Relaxed structures: amorphous SiO2/HfO2 with an oxide layer of 75% Nd and 25% Nb

Each slab has the added oxide between SiO2 below and HfO2 above. Learned potentials melted, quenched and relaxed it. DFT then relaxed only its middle, for up to 12 steps.

A slab (Hf24Nb2Nd6O110Si24), relaxed in r2SCAN:
166
Lattice="10.5 0 0 0 10.5 0 0 0 30" pbc="T T F"
O 3.506 0.895 5.387
O 6.03 0.002 5.514
O 0.724 1.404 5.537
O 8.492 1.073 5.615
O 3.828 8.836 5.826
Si 4.524 10.298 6.05
Si 2.151 1.126 6.27
Si 9.848 1.529 6.394
O 7.426 4.479 6.443
O 1.508 7.546 6.387
Si 7.138 0.727 6.46
O 4.62 3.964 6.499
O 1.972 4.996 6.596
O 9.909 5.659 6.677
O 9.697 3.078 6.801
Si 2.565 8.672 6.87
O 6.497 2.115 7.03
O 1.912 10.171 6.992
Si 6.124 3.7 7.102
Si 8.919 4.444 7.149
Si 0.924 6.165 7.061
O 2.488 2.455 7.166
Si 3.104 3.962 7.166
O 7.571 10.186 7.643
O 4.598 0.019 7.688
O 9.974 0.565 7.707
O 3.237 8.404 8.345
Si 8.942 10.105 8.525
O 6.092 4.233 8.645
O 3.309 4.565 8.631
O 0.801 6.593 8.63
O 8.658 4.427 8.768
O 9.435 8.549 8.76
Si 4.135 9.627 8.973
Si 7.268 4.93 9.529
O 6.828 6.511 9.547
Si 10.394 7.535 9.562
O 5.358 8.846 9.726
O 3.176 10.495 9.927
O 8.762 0.248 9.976
O 2.635 2.579 10.054
Si 3.413 3.982 10.161
Si 6.242 7.704 10.484
O 9.607 6.599 10.695
O 6.756 1.749 10.798
O 0.716 8.331 10.769
Si 2.676 1.197 10.899
O 4.809 3.644 10.891
O 7.256 4.336 11.027
O 7.558 8.485 11.041
Si 8.156 1.059 11.206
O 2.7 5.066 11.164
O 1.116 1.123 11.431
Si 6.219 3.152 11.512
O 9.19 2.188 11.714
O 5.48 7.127 11.803
Si 10.439 7.391 11.88
O 3.666 1.247 12.138
O 0.662 3.78 12.066
Si 0.226 2.223 12.235
Si 1.681 4.964 12.407
O 8.057 0.042 12.508
Si 7.999 8.918 12.52
O 0.956 6.416 12.659
O 9.475 8.247 12.9
O 6.296 2.862 13.078
Si 5.456 7.629 13.378
O 6.927 8.377 13.589
O 4.198 8.618 13.621
O 0.221 1.918 13.806
O 2.412 4.753 13.859
Nd 4.296 0.528 14.058
O 5.344 6.466 14.498
Nd 7.673 2.393 14.801
O 6.451 0.33 14.998
O 3.088 2.404 15.091
O 2.272 10.308 15.199
Si 2.552 3.913 15.287
Nd 2.99 7.002 15.255
O 0.541 6.486 15.499
Hf 1.03 1.398 15.56
O 8.589 4.298 15.729
O 9.965 0.341 15.905
O 5.974 3.356 15.925
O 1.062 3.604 16.008
O 3.455 4.896 16.19
Nd 9.962 8.546 16.159
Nd 6.599 5.484 16.295
O 4.343 8.663 16.384
O 7.665 8.819 16.626
Hf 10.146 5.193 16.653
Nb 6.487 10.268 16.777
O 4.617 0.55 16.972
O 1.71 8.319 16.961
Nb 3.017 9.805 16.976
O 8.656 6.595 17.119
O 7.331 1.296 17.446
O 1.993 1.208 17.48
Nd 4.62 2.761 17.648
O 0.378 6.08 18.399
O 9.889 3.761 18.497
O 6.638 3.747 18.585
O 6.305 6.447 18.585
O 9.862 8.777 18.625
O 6.391 9.358 18.634
O 2.741 3.639 18.718
Hf 7.845 7.808 18.68
O 9.904 1.212 18.778
O 2.847 9.41 18.84
Hf 1.094 2.459 18.92
Hf 8.264 2.491 18.954
O 3.147 6.624 19.083
Hf 1.487 7.693 19.127
O 4.744 1.185 19.802
Hf 6.586 5.096 20.08
O 8.358 6.37 20.081
Hf 9.867 10.206 20.143
Hf 2.823 5.058 20.178
Hf 10.05 5.244 20.166
O 7.922 1.128 20.322
O 1.434 1.152 20.331
Hf 6.288 10.409 20.308
Hf 3.142 0.097 20.369
O 1.058 3.796 20.638
O 8.249 3.844 20.628
O 4.718 4.385 20.599
O 8.123 9.076 20.606
O 1.139 6.395 20.704
O 1.083 9.098 20.679
O 4.668 9.243 20.827
O 2.909 5.04 22.347
O 6.413 5.039 22.343
O 9.924 5.039 22.347
O 2.918 10.289 22.355
O 6.421 10.29 22.357
O 9.922 10.291 22.351
O 2.921 2.513 22.548
O 6.425 2.514 22.545
O 9.923 2.513 22.549
O 2.916 7.764 22.548
O 6.418 7.763 22.539
O 9.917 7.765 22.542
Hf 1.171 3.631 22.835
Hf 4.671 3.629 22.829
Hf 8.174 3.628 22.832
Hf 1.167 8.881 22.836
Hf 4.668 8.881 22.839
Hf 8.169 8.881 22.835
Hf 2.922 1.044 23.938
Hf 6.423 1.046 23.938
Hf 9.923 1.042 23.939
Hf 2.914 6.291 23.933
Hf 6.416 6.294 23.928
Hf 9.917 6.295 23.932
O 1.167 5.001 24.309
O 4.664 5 24.298
O 8.167 5.003 24.299
O 1.169 10.25 24.31
O 4.671 10.251 24.312
O 8.176 10.251 24.308
O 1.173 2.193 24.366
O 4.675 2.193 24.358
O 8.172 2.194 24.365
O 1.163 7.444 24.362
O 4.669 7.441 24.36
O 8.164 7.443 24.359

A slab (Hf24Nb2Nd6O110Si24), relaxed in r2SCAN:
166
Lattice="10.5 0 0 0 10.5 0 0 0 30" pbc="T T F"
O 4.682 3.587 5.496
O 3.889 1.062 5.58
O 7.399 4.626 5.608
O 5.248 6.187 5.574
O 4.439 8.883 5.67
O 2.062 2.992 5.933
O 0.279 1.008 6.013
Si 5.783 4.693 5.992
Si 3.622 2.554 6.219
O 9.86 3.636 6.184
O 9.553 6.292 6.342
O 8.658 9.953 6.269
Si 5.192 7.603 6.368
Si 4.602 10.347 6.378
O 6.201 0.14 6.545
Si 0.587 2.57 6.505
Si 8.778 4.847 6.509
O 6.732 8.081 6.646
O 0.325 8.695 6.78
Si 10.162 10.208 6.81
Si 7.301 9.563 7.048
Si 10.303 7.266 7.434
O 5.727 4.439 7.584
O 4.367 7.405 7.739
O 3.867 2.398 7.839
O 4.069 10.345 7.923
O 1.017 6.368 8.05
O 0.714 2.523 8.121
O 8.222 4.952 8.055
O 10.142 0.188 8.364
Si 6.739 4.906 8.742
O 9.318 7.638 8.678
O 7.586 9.566 8.65
Si 4.22 1.172 8.865
Si 10.347 1.604 9.132
Si 4.479 6.776 9.212
O 8.91 2.338 9.342
O 5.98 6.186 9.342
O 3.191 5.791 9.399
O 5.725 1.178 9.493
Si 1.719 6.502 9.473
Si 8.465 8.62 9.657
O 6.881 3.89 9.978
O 1.95 8.062 9.956
O 3.145 1.003 10.05
O 4.418 7.806 10.48
O 0.458 1.499 10.612
Si 8.131 3.055 10.566
O 0.787 5.871 10.623
O 9.492 9.466 10.606
O 7.538 7.883 10.777
Si 6.155 0.988 11.059
Si 3.021 8.186 11.208
O 7.44 1.873 11.463
O 9.068 4.003 11.467
O 6.295 9.989 11.578
Si 3.388 0.737 11.652
O 4.808 1.605 11.791
O 3.141 9.653 11.847
Si 0.9 6.474 12.138
Si 0.642 1.414 12.212
Si 6.961 8.588 12.174
Si 9.761 9.205 12.189
O 2.454 7.056 12.285
O 2.263 1.622 12.439
O 10.488 7.775 12.431
O 0.172 10.446 12.715
Si 9.751 4.053 12.965
O 0.457 5.207 13.033
O 8.341 9.119 12.967
O 10.498 2.597 13.064
O 6.085 7.753 13.171
O 4.166 0.556 13.89
Nd 4.207 2.822 13.892
O 8.716 4.287 14.115
O 5.254 4.522 15.109
O 3.786 8.734 15.099
Nd 5.267 6.944 15.313
Nb 4.67 10.336 15.517
O 5.412 1.953 15.736
O 3.01 3.38 15.77
O 6.309 9.45 15.836
Nd 8.616 4.048 16.386
Nd 8.378 8.632 16.436
O 10.417 9.542 16.388
O 10.425 2.588 16.456
O 7.194 6.608 16.566
Nd 1.971 8.669 16.602
O 3.305 6.552 16.729
O 3.355 0.246 16.796
Nb 4.995 3.529 16.77
O 0.042 5.301 16.801
Hf 1.42 3.739 16.913
O 6.483 4.309 17.517
Nd 10.293 0.873 18.089
O 1.868 2.236 18.308
O 8.227 2.169 18.332
O 4.065 4.283 18.289
O 5.098 2.05 18.423
O 8.8 7.406 18.445
O 8.257 9.983 18.388
O 1.48 7.357 18.505
O 5.169 6.989 18.634
O 1.743 9.988 18.583
O 1.566 4.778 18.719
O 8.701 4.851 18.69
Hf 3.268 6.184 18.711
Hf 7.044 6.186 18.666
O 5.125 9.99 18.707
Hf 3.377 0.762 18.891
Hf 10.378 6.064 18.94
Hf 6.764 0.861 19.002
O 10.313 2.372 20.026
Hf 8.534 3.364 20.079
Hf 4.981 3.489 20.114
Hf 5.14 8.565 20.137
Hf 8.674 8.778 20.109
Hf 1.574 3.35 20.181
O 3.314 7.613 20.221
O 6.976 7.583 20.221
Hf 1.531 8.732 20.159
O 6.662 4.845 20.34
O 3.343 2.247 20.376
O 6.756 2.282 20.439
O 10.339 7.528 20.415
O 10.302 10.067 20.487
O 10.37 4.834 20.605
O 3.394 4.868 20.591
O 3.329 10.092 20.588
O 6.901 10.094 20.605
O 1.577 3.691 22.227
O 5.076 3.69 22.227
O 8.572 3.692 22.23
O 1.587 8.941 22.224
O 5.088 8.94 22.228
O 8.582 8.943 22.224
O 1.58 0.97 22.417
O 5.081 0.969 22.424
O 8.58 0.973 22.421
O 1.581 6.219 22.421
O 5.083 6.22 22.424
O 8.582 6.22 22.422
Hf 3.331 5.106 22.708
Hf 6.83 5.105 22.712
Hf 10.33 5.106 22.71
Hf 3.33 10.356 22.707
Hf 6.831 10.356 22.71
Hf 10.33 10.357 22.703
Hf 1.577 2.442 23.811
Hf 5.077 2.444 23.813
Hf 8.577 2.442 23.814
Hf 1.584 7.694 23.809
Hf 5.085 7.693 23.814
Hf 8.584 7.693 23.811
O 3.325 1.298 24.233
O 6.829 1.296 24.238
O 10.329 1.295 24.234
O 3.326 3.741 24.185
O 6.821 3.738 24.188
O 10.323 3.738 24.184
O 3.333 6.55 24.233
O 6.835 6.546 24.239
O 10.334 6.547 24.238
O 3.335 8.992 24.185
O 6.836 8.989 24.186
O 10.333 8.989 24.176

A slab (Hf24Nb2Nd6O110Si24), relaxed in r2SCAN:
166
Lattice="10.5 0 0 0 10.5 0 0 0 29" pbc="T T F"
O 6.951 3.549 5.011
O 6.337 0.711 5.08
O 8.089 6.135 5.336
O 4.456 2.57 5.381
O 9.718 8.455 5.393
Si 6.037 2.273 5.522
O 1.895 8.942 5.545
O 7.079 8.586 5.562
O 0.237 0.528 5.687
Si 8.378 7.651 5.928
O 2.039 2.406 6.018
Si 7.242 4.876 5.983
Si 0.393 9.435 5.986
Si 6.135 9.835 6.002
O 3.613 6.975 6.072
O 4.548 9.423 6.052
O 5.799 5.492 6.376
Si 3.227 8.515 6.4
O 9.952 2.892 6.508
Si 0.662 1.818 6.593
Si 3.451 2.865 6.637
O 3.433 4.455 6.919
Si 4.321 5.8 6.942
O 6.229 2.314 7.12
O 8.01 4.345 7.327
O 8.595 7.397 7.516
O 6.647 10.227 7.499
O 0.296 9.447 7.599
Si 8.977 3.139 7.791
O 2.76 8.645 7.974
Si 6.831 1.205 8.12
O 3.767 2.085 8.054
O 0.946 1.65 8.204
O 8.358 1.677 8.222
O 4.397 6.359 8.439
Si 1.286 8.733 8.661
O 0.512 7.299 8.838
Si 9.358 7.252 8.924
O 9.812 3.561 9.096
O 5.945 1.441 9.45
Si 0.605 0.829 9.587
Si 4.376 1.868 9.559
O 9.112 5.897 9.722
O 5.868 8.245 9.786
O 8.646 8.408 9.796
O 1.363 9.858 9.828
Si 4.618 7.148 9.867
O 9.621 0.468 10.113
Si 10.062 4.675 10.233
O 3.957 3.203 10.396
O 3.249 7.743 10.531
O 3.698 0.796 10.607
O 1.187 1.907 10.592
O 1.087 4.993 10.564
Si 7.26 8.573 10.61
O 5.088 6.101 11.092
O 7.364 10.107 11.157
Si 8.806 0.347 11.509
Nb 2.651 2.401 11.648
O 9.321 4.295 11.638
O 7.307 7.426 11.792
Nd 2.53 5.875 12.016
O 8.728 1.829 12.14
Nd 3.401 9.543 12.307
Si 5.867 6.835 12.392
O 9.508 9.875 12.61
Si 9.63 3.064 12.71
O 0.732 2.839 12.803
O 3.034 3.799 12.835
O 4.981 8.101 12.768
O 2.831 1.187 13.065
O 6.283 5.798 13.536
Nd 8.774 6.091 13.549
O 0.756 6.453 13.628
O 9.049 3.769 14.03
Si 9.098 9.723 14.207
O 3.143 5.924 14.368
O 8.066 0.459 14.533
O 8.533 8.236 14.517
Hf 1.97 2.626 14.565
O 5.684 1.781 14.736
O 3.119 8.893 14.678
Si 1.625 5.928 14.922
O 10.383 9.809 15.145
O 0.129 2.122 15.241
O 1.092 4.435 15.304
Si 7.113 1.432 15.418
Nd 5.005 4.96 15.401
O 3.636 3.165 15.585
O 2.367 0.976 15.704
O 8.905 5.707 15.742
O 7.773 2.727 16.143
Hf 9.64 3.774 16.129
Hf 4.33 1.274 16.242
O 1.632 6.795 16.325
Nb 3.174 8.418 16.422
O 6.477 0.504 16.634
Hf 0.442 0.663 16.618
O 4.532 7.018 16.723
Nd 9.468 7.772 16.736
O 1.323 9.175 17.163
O 4.103 9.817 17.241
O 7.113 8.288 17.316
O 6.177 4.798 17.451
O 10.007 2.334 17.599
O 9.311 10.041 17.694
O 0.019 5.182 17.808
O 4.748 2.133 17.925
Hf 6.356 6.662 18.184
Hf 7.345 10.126 18.176
O 1.644 1.048 18.269
Hf 1.792 6.073 18.423
Hf 6.527 3.084 18.58
O 2.872 4.591 18.725
O 8.25 6.529 18.767
O 2.813 7.918 18.756
O 7.71 1.411 19.033
Hf 1.491 9.763 19.123
O 8.306 3.753 19.352
Hf 9.613 1.972 19.544
Hf 9.546 5.288 19.618
Nd 3.181 2.509 19.662
Hf 4.38 8.911 19.69
O 5.972 10.042 19.68
O 0.558 6.759 19.908
O 5.503 7.186 19.873
O 3.098 10.399 20.025
O 0.061 0.179 20.137
O 0.329 3.523 20.107
O 5.476 3.451 20.101
O 4.288 1.813 21.738
O 9.54 1.812 21.732
O 4.289 5.312 21.739
O 9.54 5.313 21.733
O 4.29 8.811 21.738
O 9.54 8.812 21.734
O 1.567 1.807 21.933
O 6.815 1.808 21.934
O 1.567 5.308 21.932
O 6.816 5.308 21.933
O 1.568 8.808 21.93
O 6.818 8.807 21.934
Hf 0.455 0.057 22.217
Hf 5.704 0.056 22.223
Hf 0.455 3.557 22.216
Hf 5.703 3.558 22.222
Hf 0.454 7.057 22.216
Hf 5.704 7.057 22.222
Hf 3.04 1.806 23.323
Hf 8.292 1.807 23.317
Hf 3.039 5.307 23.322
Hf 8.291 5.307 23.319
Hf 3.039 8.806 23.321
Hf 8.292 8.806 23.32
O 1.895 0.057 23.745
O 4.335 0.059 23.695
O 7.147 0.057 23.746
O 9.587 0.061 23.69
O 1.895 3.558 23.744
O 4.336 3.559 23.696
O 7.147 3.558 23.744
O 9.587 3.559 23.689
O 1.894 7.057 23.744
O 4.335 7.06 23.696
O 7.146 7.056 23.747
O 9.588 7.06 23.691

A slab (Hf24Nb2Nd6O110Si24), relaxed in r2SCAN:
166
Lattice="10.5 0 0 0 10.5 0 0 0 30" pbc="T T F"
O 7.549 8.555 5.46
O 9.002 6.321 5.641
O 10.416 8.448 5.596
O 5.518 10.246 5.804
O 6.22 2.295 5.991
Si 8.935 7.883 6.001
O 3.552 1.296 6.101
O 8.865 1.651 6.184
O 2.268 9.375 6.213
O 0.997 1.225 6.33
O 2.024 6.709 6.253
O 0.493 4.634 6.399
Si 5.123 1.172 6.481
O 8.237 4.099 6.451
Si 1.264 8.144 6.5
Si 6.49 9.203 6.539
Si 2.34 0.419 6.735
Si 7.66 2.62 6.703
Si 9.44 5.14 6.669
Si 1.809 5.321 7.12
Si 10.136 1.412 7.154
O 3.163 4.462 7.422
O 5.609 8.139 7.394
O 8.773 8.165 7.609
O 7.305 10.165 7.587
O 9.89 0.076 8.033
O 0.75 8.021 8.049
O 5.156 1.197 8.119
O 9.471 5.821 8.147
O 10.246 2.674 8.183
O 2.434 0.303 8.345
O 7.465 2.416 8.307
Si 8.641 9.618 8.311
O 1.423 5.681 8.673
O 5.323 3.706 8.819
Si 4.047 4.688 8.814
O 4.529 6.225 8.825
Si 0.167 6.698 8.845
Si 5.025 7.752 8.87
Si 6.013 2.256 9.016
O 3.753 8.69 9.287
Si 9.389 2.834 9.571
Si 2.822 9.926 9.671
O 6.206 7.83 9.932
O 8.271 9.375 9.876
O 3.245 4.391 10.174
O 9.434 1.418 10.277
O 10.33 7.277 10.296
O 9.073 4.111 10.363
O 1.507 9.336 10.388
O 6.313 1.875 10.523
O 3.659 0.3 10.722
Si 7.348 8.43 10.896
Si 0.395 8.539 11.245
O 8.202 7.342 11.696
Si 9.447 0.838 11.813
O 9.988 9.808 11.814
Nb 2.683 4.13 11.981
O 3.018 2.279 12.131
O 0.961 4.659 12.144
Si 6.562 1.895 12.167
O 6.638 9.157 12.159
Si 3.741 0.836 12.252
O 7.975 1.108 12.411
Nd 9.408 5.564 12.409
O 0.833 7.732 12.539
O 0.057 1.761 12.578
O 5.305 0.994 12.713
O 6.565 3.346 12.827
O 3.723 4.987 13.147
O 3.078 10.389 13.362
O 6.384 6.44 13.725
Nb 7.212 8.152 13.766
Si 0.175 2.224 14.142
Nd 1.165 9.286 14.212
O 8.687 9.425 14.29
O 9.461 3.318 14.398
O 8.936 6.74 14.365
O 1.614 2.885 14.461
Nd 5.566 4.447 14.548
O 4.264 2.387 14.895
O 0.027 0.827 14.97
O 6.088 8.809 15.089
Nd 4.587 0.097 15.42
Si 2.871 2.885 15.556
O 0.766 7.744 15.794
Hf 8.814 0.057 15.94
O 6.912 0.769 15.941
Si 8.921 3.62 15.962
O 2.71 9.366 16.034
O 3.083 4.374 16.112
O 7.406 4.223 16.189
Hf 9.511 6.883 16.252
O 9.948 4.785 16.496
O 8.918 2.142 16.636
O 2.516 1.745 16.674
O 8.705 8.727 16.752
Hf 1.662 8.579 17.556
O 5.287 0.045 17.84
Hf 6.828 1.612 17.808
Nd 1.654 5.13 17.752
O 8.158 6.472 17.798
O 0.216 10.238 17.816
O 5.517 3.261 17.949
Nd 6.782 8.481 17.926
O 5.592 6.395 18.035
O 0.235 6.98 18.034
Hf 1.541 1.293 18.345
O 0.663 3.109 18.282
O 2.912 7.205 18.302
O 8.047 0.171 18.426
Hf 6.998 4.866 18.372
O 7.951 2.977 18.826
O 2.578 9.957 18.795
O 3.226 4.808 19.413
Hf 4.322 6.562 19.532
O 3.075 1.738 19.611
Hf 4.425 3.235 19.642
Hf 9.49 6.77 19.623
Hf 9.573 9.999 19.613
Hf 4.311 10.411 19.609
Hf 9.719 3.408 19.666
O 8.388 5.087 19.849
O 8.255 8.417 19.766
O 5.194 8.52 19.914
O 0.07 1.385 20.041
O 5.671 1.485 20.057
O 5.711 4.914 20.102
O 0.378 5.077 20.07
O 0.346 8.489 20.1
O 4.428 3.24 21.74
O 9.681 3.243 21.73
O 4.43 6.737 21.739
O 9.681 6.735 21.73
O 4.434 10.236 21.738
O 9.684 10.235 21.73
O 1.708 3.231 21.932
O 6.955 3.235 21.935
O 1.708 6.731 21.934
O 6.957 6.734 21.936
O 1.711 10.232 21.929
O 6.958 10.234 21.931
Hf 0.599 1.48 22.214
Hf 5.846 1.484 22.224
Hf 0.595 4.982 22.217
Hf 5.843 4.985 22.225
Hf 0.598 8.48 22.215
Hf 5.846 8.485 22.223
Hf 3.179 3.23 23.324
Hf 8.433 3.235 23.317
Hf 3.18 6.73 23.324
Hf 8.434 6.732 23.319
Hf 3.181 10.23 23.321
Hf 8.435 10.233 23.316
O 2.034 1.479 23.745
O 4.476 1.484 23.695
O 7.289 1.483 23.745
O 9.728 1.486 23.684
O 2.033 4.979 23.747
O 4.474 4.985 23.698
O 7.287 4.984 23.748
O 9.727 4.987 23.691
O 2.034 8.482 23.745
O 4.476 8.483 23.695
O 7.288 8.485 23.746
O 9.729 8.483 23.686

A slab (Hf24Nb2Nd6O110Si24), relaxed in r2SCAN:
166
Lattice="10.5 0 0 0 10.5 0 0 0 29" pbc="T T F"
O 5.884 4.93 5.071
O 6.747 2.186 5.157
O 7.482 9.965 5.223
O 4.007 6.961 5.356
O 6.456 7.503 5.369
O 4.28 2.982 5.52
O 2.395 1.121 5.639
O 2.08 8.963 5.564
Si 5.82 3.424 5.727
O 1.711 3.65 5.723
O 1.597 6.34 5.693
Si 5.43 6.338 5.799
Si 7.099 0.85 6.024
Si 2.645 7.499 6.045
Si 7.484 8.54 6.035
O 9.919 5.189 6.143
O 8.898 7.745 6.082
Si 2.865 2.581 6.16
Si 1.023 4.974 6.334
Si 1.762 10.338 6.394
O 0.201 0.15 6.723
O 5.765 0.5 6.923
O 8.332 1.097 7.044
Si 9.241 6.435 6.972
O 6.34 3.605 7.268
O 5.428 6.012 7.414
O 2.886 7.628 7.65
O 7.07 8.876 7.583
O 7.943 5.783 7.663
O 3.097 2.569 7.759
O 2.472 10.2 7.838
Si 9.657 0.679 7.854
O 1.308 4.886 7.936
Si 6.574 5.019 8.051
O 10.321 6.966 8.093
Si 6.027 9.979 8.174
O 10.076 2.051 8.648
Si 3.154 8.936 8.572
O 4.735 9.194 8.702
O 9.437 9.978 8.922
Si 0.544 5.835 9.012
Si 3.268 2.849 9.341
O 6.724 0.09 9.485
O 6.407 4.923 9.628
O 3.869 4.306 9.729
O 9.905 5.093 9.859
O 4.256 1.761 10.049
Si 0.321 2.098 10.102
O 1.798 2.754 10.067
O 1.556 6.501 10.059
O 2.624 8.813 10.111
Si 9.835 9.931 10.488
O 0.439 0.587 10.69
Si 5.159 4.761 10.669
Si 1.53 7.882 10.869
O 0.04 8.534 10.899
O 9.919 2.895 11.145
Si 6.83 10.223 11.053
Si 9.688 4.495 11.355
O 8.483 10.126 11.403
Si 4.872 1.989 11.582
O 5.507 3.494 11.633
O 4.841 6.051 11.55
O 6.353 8.808 11.655
O 6.105 0.945 11.815
O 8.271 4.765 11.997
O 0.401 4.948 12.374
O 2.006 7.608 12.399
O 3.708 1.89 12.652
Nd 4.502 7.8 12.834
Nd 1.924 3.096 13.31
O 9.501 6.929 13.543
O 0.293 1.649 13.556
Nd 7.964 8.642 13.555
Nb 0.855 6.508 13.739
O 5.754 9.453 14.147
Nd 8.22 4.707 14.171
O 2.154 5.329 14.222
Si 9.671 1.369 14.661
O 8.533 2.49 14.721
O 7.006 6.717 14.674
O 9.145 10.265 14.705
O 4.26 6.952 15.013
O 1.133 7.869 15.097
O 10.289 5.126 15.291
O 2.665 2.614 15.485
Si 5.251 9.847 15.631
O 3.677 9.451 15.765
O 0.075 1.299 16.085
O 5.536 0.917 16.179
Hf 5.815 6.714 16.22
Hf 2.808 7.716 16.309
O 5.703 4.531 16.529
Hf 4.39 2.681 16.556
O 6.168 8.91 16.647
Nd 10.294 9.466 16.697
Nb 10.252 5.419 17.095
Hf 1.499 2.184 17.169
O 9.356 7.219 17.223
O 1.458 6.247 17.4
O 3.268 1.113 17.477
O 8.492 4.68 17.625
O 2.928 3.707 17.693
O 4.213 7.176 17.746
O 1.826 8.76 17.728
O 0.245 3.604 17.979
O 6.737 6.681 18.136
O 8.724 10.464 18.253
Nd 6.521 0.374 18.376
O 0.931 0.538 18.479
O 5.192 2.759 18.483
Hf 6.57 4.369 18.487
Hf 8.569 7.133 19.137
Hf 2.938 10.49 19.085
O 7.619 2.746 19.238
O 4.746 9.533 19.161
O 10.198 5.827 19.344
Hf 1.314 7.185 19.29
Hf 5.359 7.51 19.403
Hf 3.585 3.851 19.524
O 5.056 5.295 19.539
O 10.12 8.485 19.504
Hf 9.365 3.74 19.564
Hf 9.992 0.124 19.768
O 7.23 8.586 19.842
O 2.779 1.909 19.966
O 7.812 5.327 20.003
O 2.376 5.467 19.96
O 2.313 8.798 20.064
O 9.835 1.975 20.258
O 0.861 0.166 21.571
O 6.112 0.163 21.573
O 0.857 3.653 21.581
O 6.108 3.652 21.575
O 0.859 7.152 21.57
O 6.11 7.153 21.568
O 3.385 0.156 21.762
O 8.636 0.159 21.769
O 3.382 3.652 21.775
O 8.633 3.656 21.778
O 3.381 7.15 21.759
O 8.633 7.157 21.766
Hf 2.27 8.903 22.048
Hf 2.266 1.903 22.061
Hf 7.517 1.907 22.063
Hf 2.265 5.4 22.06
Hf 7.517 5.405 22.057
Hf 7.52 8.908 22.056
Hf 4.85 7.15 23.147
Hf 4.851 0.153 23.152
Hf 10.105 0.157 23.155
Hf 4.853 3.651 23.157
Hf 10.101 3.655 23.164
Hf 10.101 7.156 23.153
O 0.893 1.903 23.534
O 6.141 1.905 23.532
O 0.892 5.408 23.532
O 6.141 5.404 23.524
O 0.893 8.908 23.515
O 6.141 8.904 23.519
O 3.702 1.899 23.587
O 8.954 1.905 23.591
O 3.703 5.406 23.583
O 8.952 5.411 23.585
O 3.703 8.901 23.573
O 8.954 8.906 23.584
